Relaxed surfaces of Hf6CN2 (P-31m)

Miller indices refer to the conventional cell with roughly a = 5.6 Å, c = 5.2 Å. A slab's termination, or an adsorbate's site, needn't be the most stable one. Unless it was free, the lattice is the bulk crystal's, which may come from another functional.

A (2-1-11) slab (10 C, 60 Hf and 20 N atoms), relaxed in r2SCAN:
90
Lattice="7.6156 0 0 -2.8752 14.9573 0 0 0 27.3062" pbc="T T F"
C -1.283 13.609 8.266
Hf 0.037 0.021 8.56
N 0.022 2.157 8.587
Hf -1.355 7.353 8.594
N -1.41 9.453 8.635
N 2.717 14.54 8.564
Hf 2.238 2.356 8.713
Hf 4.306 4.851 8.703
N 4.146 7.065 8.652
Hf 0.803 9.727 8.707
Hf 2.947 12.327 8.717
Hf 5.369 1.879 8.975
Hf -0.181 4.271 9.016
Hf 1.969 6.85 9.026
Hf 3.956 9.285 8.974
Hf -1.616 11.652 8.962
Hf 0.574 14.339 8.956
C 2.371 10.622 9.909
C 3.799 3.162 9.967
Hf 0.809 11.906 10.937
Hf 0.161 1.936 11.013
Hf 2.232 4.455 10.971
Hf 4.319 6.945 11.037
Hf -1.282 9.388 11.023
Hf 2.875 14.456 11.004
N -1.459 11.698 11.133
N 0.568 14.174 11.127
N -0.022 4.225 11.183
N 2.039 6.713 11.19
Hf -1.655 13.929 11.273
Hf 3.303 1.442 11.407
Hf 5.392 3.96 11.417
Hf -0.187 6.458 11.351
Hf 1.883 8.927 11.422
Hf 3.943 11.431 11.415
C 7.308 0.261 12.435
C 5.865 7.73 12.471
Hf 5.73 1.548 13.442
Hf 0.169 4.058 13.431
Hf 2.225 6.548 13.441
Hf -1.278 11.544 13.397
Hf 0.772 14.036 13.393
Hf 4.3 9.037 13.47
N 3.492 1.308 13.646
N 4.119 11.282 13.645
N 5.561 3.796 13.66
N 2.058 8.779 13.661
Hf 1.878 11.024 13.836
Hf 1.269 1.045 13.875
Hf 3.323 3.556 13.865
Hf 5.406 6.025 13.914
Hf -0.16 8.517 13.909
Hf 3.953 13.513 13.865
C 0.313 12.331 14.835
C 1.745 4.843 14.872
Hf 3.661 1.143 15.889
Hf 5.75 3.662 15.899
Hf 2.235 8.63 15.891
Hf 4.295 11.134 15.884
Hf 0.217 6.131 16.033
Hf -1.251 13.603 15.955
N 1.459 0.878 16.123
N 4.139 13.347 16.117
N 5.61 5.886 16.18
N 0.021 8.363 16.173
Hf 6.821 0.649 16.335
Hf 1.277 3.167 16.293
Hf 3.303 5.605 16.302
Hf -0.155 10.672 16.284
Hf 1.859 13.115 16.269
Hf 5.369 8.155 16.37
C 5.255 1.941 17.339
C 3.807 9.438 17.397
Hf 1.619 0.833 18.29
Hf 3.684 3.224 18.331
Hf 0.178 8.409 18.345
Hf 2.222 10.776 18.333
Hf 4.209 13.21 18.28
Hf 5.604 5.722 18.35
Hf 4.747 0.252 18.604
Hf 6.815 2.747 18.593
Hf 3.231 7.734 18.589
Hf 5.375 10.334 18.599
N 1.415 2.946 18.72
Hf 1.401 5.082 18.746
N 3.461 5.521 18.742
N -0.028 10.608 18.671
Hf -0.083 12.708 18.712
N 2.032 12.995 18.654
C -0.155 6.452 19.04

A (2-1-11) slab (5 C, 30 Hf and 10 N atoms), relaxed in r2SCAN with the first 18 atoms held:
45
Lattice="7.6156 0 0 1.4376 7.4786 0 0 0 26.2906" pbc="T T F"
C 5.245 4.333 11.407
Hf 5.73 0.541 12.422
Hf 3.671 3.032 12.424
Hf 1.613 5.525 12.422
N 3.497 0.792 12.637
N 1.438 3.285 12.637
Hf 1.264 1.044 12.851
Hf 6.82 3.536 12.852
Hf 4.759 6.03 12.852
C 8.742 7.222 13.868
Hf 3.672 0.935 14.884
Hf 1.612 3.43 14.884
Hf 7.168 5.921 14.885
N 6.994 3.68 15.099
N 4.935 6.173 15.099
Hf 6.819 1.44 15.314
Hf 4.761 3.933 15.312
Hf 2.701 6.424 15.314
N 5.559 2.527 7.628
Hf 5.636 4.656 7.558
N 3.531 4.982 7.628
Hf 7.783 2.281 7.683
Hf 3.71 7.212 7.683
Hf 5.37 0.343 7.998
Hf 3.327 2.748 7.976
Hf 1.35 5.209 7.998
C 1.737 1.435 8.919
Hf 0.172 0.142 9.925
Hf 5.715 2.656 9.998
Hf 3.687 5.11 9.998
N 5.527 0.369 10.164
N 1.405 5.358 10.164
Hf 6.8 5.617 10.31
Hf 3.323 0.631 10.397
Hf 1.247 3.144 10.397
C 3.191 2.636 16.344
Hf 1.613 1.332 17.331
Hf 7.169 3.708 17.311
Hf 4.994 6.34 17.311
Hf 4.743 1.788 17.577
Hf 2.652 4.32 17.577
N 6.941 1.56 17.728
N 2.842 6.522 17.728
Hf 8.383 6.925 17.721
C 6.795 5.613 18.116

A (10-12) slab (10 C, 60 Hf and 20 N atoms), relaxed in r2SCAN:
90
Lattice="5.6005 0 0 0 21.9752 0 0 0 26.3898" pbc="T T F"
Hf 0.973 3.385 7.995
Hf 1.795 8.887 8.109
Hf 0.949 14.379 8.061
Hf 1.867 19.777 8.064
N 0.19 5.248 8.42
N 0.196 16.262 8.387
Hf 3.617 1.788 8.687
Hf 4.806 7.122 8.689
Hf 3.555 12.804 8.725
Hf 4.816 18.096 8.675
N 2.737 3.802 9.003
N 2.762 14.834 8.967
Hf 1.969 5.916 9.422
Hf 1.978 16.874 9.409
Hf 0.922 0.369 9.457
Hf 0.938 11.414 9.524
C 5.548 2.39 9.591
C 2.932 7.972 9.585
C 2.929 18.929 9.62
Hf 4.609 4.397 10.107
Hf 3.798 10.022 10.124
Hf 4.643 15.37 10.111
Hf 3.763 20.974 10.113
N 2.769 1.003 10.493
N 2.787 11.951 10.554
Hf 1.788 2.982 10.931
Hf 0.967 8.528 10.921
Hf 0.979 19.501 10.915
Hf 1.86 13.989 10.964
N 0.036 10.534 11.309
N 0.014 21.541 11.275
Hf 4.66 1.611 11.607
Hf 4.669 12.586 11.639
Hf 3.758 7.122 11.677
Hf 3.76 18.074 11.666
C 5.581 3.714 12.078
C 0.007 14.644 12.062
Hf 1.877 0.156 12.413
Hf 0.963 5.713 12.434
Hf 1.89 11.147 12.435
Hf 0.969 16.69 12.451
N 5.592 7.705 12.813
N 5.582 18.697 12.809
Hf 4.66 9.716 13.15
Hf 4.649 20.719 13.126
Hf 3.74 4.261 13.24
Hf 3.752 15.233 13.264
N 2.809 6.272 13.577
N 2.819 17.255 13.581
Hf 1.831 19.262 13.938
Hf 0.911 2.83 13.955
Hf 1.837 8.264 13.956
Hf 0.923 13.821 13.977
C 2.82 10.262 14.312
C 2.793 21.308 14.327
Hf 4.643 6.855 14.713
Hf 4.641 17.878 14.724
Hf 3.732 1.391 14.751
Hf 3.741 12.366 14.782
N 2.765 3.443 15.08
N 2.786 14.411 15.115
Hf 0.94 21.963 15.426
Hf 1.833 5.449 15.469
Hf 1.012 10.995 15.459
Hf 1.822 16.451 15.475
N 0.014 2.025 15.836
N 0.031 12.974 15.897
Hf 4.603 3.954 16.266
Hf 3.791 9.58 16.283
Hf 4.638 14.978 16.277
Hf 3.758 20.582 16.279
C 5.469 6.005 16.805
C 2.853 11.587 16.798
C 5.472 17.023 16.77
Hf 1.862 2.563 16.866
Hf 1.878 13.608 16.933
Hf 0.832 8.06 16.968
Hf 0.823 19.078 16.981
N 0.063 10.175 17.387
N 0.038 21.118 17.423
Hf 4.845 1.173 17.665
Hf 3.595 6.854 17.7
Hf 4.784 12.189 17.703
Hf 3.585 17.856 17.715
N 2.611 8.729 17.97
N 2.605 19.69 18.003
Hf 1.006 5.09 18.281
Hf 0.933 16.175 18.326
Hf 1.851 21.573 18.328
Hf 1.827 10.592 18.395

A (10-10) slab (3 C, 18 Hf and 6 N atoms), relaxed in r2SCAN:
27
Lattice="5.1605 0 0 0 5.6005 0 0 0 27.9356" pbc="T T F"
N 0 0 7.619
Hf 3.931 1.676 7.583
Hf 1.229 3.925 7.583
C 2.58 2.8 8.946
Hf 1.272 0.953 9.152
Hf 3.889 4.648 9.152
Hf 3.884 1.865 10.715
Hf 1.276 3.735 10.715
N 0 0 10.765
Hf 1.28 0.955 12.337
Hf 3.881 4.645 12.337
N 0 2.8 12.35
C 2.58 0 13.968
Hf 3.901 1.849 13.968
Hf 1.259 3.751 13.968
Hf 1.28 0.955 15.599
N 0 2.8 15.586
Hf 3.881 4.645 15.599
N 0 0 17.17
Hf 3.884 1.865 17.221
Hf 1.276 3.735 17.221
Hf 1.272 0.953 18.784
Hf 3.889 4.648 18.784
C 2.58 2.8 18.99
N 0 0 20.316
Hf 3.931 1.676 20.353
Hf 1.229 3.925 20.353

A (11-21) slab (5 C, 30 Hf and 10 N atoms), relaxed in r2SCAN:
45
Lattice="7.6156 0 0 1.4376 7.4786 0 0 0 27.3062" pbc="T T F"
N 3.492 7.284 8.067
C 3.734 3.149 8.499
Hf 3.682 0.917 8.558
Hf 1.548 3.449 8.639
Hf 7.062 5.832 8.697
Hf 0.339 0.423 8.907
Hf 3.987 5.415 8.915
Hf 5.96 3.013 8.96
N 5.543 6.704 9.947
N 7.587 4.246 9.986
Hf 5.661 0.521 11.003
Hf 3.58 3.014 10.973
Hf 1.545 5.482 11.005
C 0.347 0.26 11.124
Hf 0.507 2.536 11.34
Hf 2.593 0.06 11.42
Hf 6.014 5.033 11.412
N 4.087 1.334 12.435
N 2.067 3.793 12.433
Hf 0.128 0.098 13.43
Hf 5.659 2.575 13.469
Hf 3.587 5.092 13.467
C 5.867 4.847 13.653
Hf 8.147 4.601 13.84
Hf 6.075 7.119 13.837
Hf 2.553 2.116 13.876
N 6.21 0.881 14.872
N 2.051 5.901 14.874
Hf 7.704 2.154 15.887
Hf 5.72 4.661 15.895
Hf 3.611 7.157 15.966
C 2.334 1.955 16.182
Hf 4.636 1.694 16.303
Hf 2.574 4.212 16.301
Hf 8.155 6.679 16.333
N 4.147 5.447 17.32
N 6.191 2.989 17.359
Hf 5.774 6.68 18.346
Hf 2.342 1.792 18.399
Hf 7.747 4.278 18.391
Hf 4.672 3.861 18.61
Hf 6.614 1.298 18.748
Hf 2.571 6.244 18.668
C 8 6.544 18.808
N 0.627 2.41 19.239
